Computed properties of Y2GeBr2 (P-3m1)

This crystal was modelled from La2GeBr2 (P-3m1; itself a constructed crystal) by replacing La by Y.

Method
rev-vdW-DF2: plane-wave DFT (VASP), gave the structure
HSE06+D3(BJ): hybrid DFT (VASP), at the rev-vdW-DF2 geometry
r2SCAN+D3(BJ): meta-GGA DFT (VASP), relaxed for itself
MS0: meta-GGA DFT (VASP), at the rev-vdW-DF2 geometry

Computing times, on virtual CPUs of a shared Intel Xeon server
Method | k-points | One run
rev-vdW-DF2 (VASP) | 10×10×4 | 2.8 min on 2 CPUs
r2SCAN+D3(BJ) (VASP) | 10×10×4 | 94 s on 4 CPUs
MS0 (VASP) | 10×10×4 | 11 min on 1 CPU
HSE06+D3(BJ) (VASP) | 10×10×4 | 24 min on 16 CPUs
One run is the wall time to compute the 5-atom cell from scratch, at fixed geometry with those k-points, plus any analysis of its bands, orbitals and charges, which differs between methods. HSE06+D3(BJ) (VASP) takes its exact exchange from every second k-point along each axis.

The formation energy's elemental references include the Br2 molecule. MS0 is the first meta-GGA “made simple”. MS0 typically makes a semiconductor's gap 0.6 eV too narrow.

Structure
data_Y2GeBr2
_symmetry_space_group_name_H-M 'P-3m1'
_symmetry_Int_Tables_number 164
_cell_length_a 4.103
_cell_length_b 4.103
_cell_length_c 9.811
_cell_angle_alpha 90
_cell_angle_beta 90
_cell_angle_gamma 120
loop_
_atom_site_label
_atom_site_fract_x
_atom_site_fract_y
_atom_site_fract_z
Ge1 0 0 0
Br1 0.6667 0.3333 0.3411
Y1 0.3333 0.6667 0.1624

Y has 3 Br at 2.95 and 3 Ge at 2.85 Å.

Properties
Property | Method and value
Band gap (eV) | rev-vdW-DF2 gives 0.06, HSE06+D3(BJ) gives 0.49, r2SCAN+D3(BJ) gives 0.32, MS0 gives 0.19
Formation energy (eV/atom) | rev-vdW-DF2 gives −1.667, r2SCAN+D3(BJ) gives −1.837
Volume per atom (Å³) | rev-vdW-DF2 gives 28.60, r2SCAN+D3(BJ) gives 28.77
Harmonic-mean electron mass (m_e) | r2SCAN+D3(BJ) gives 0.308
Harmonic-mean hole mass (m_e) | r2SCAN+D3(BJ) gives 0.57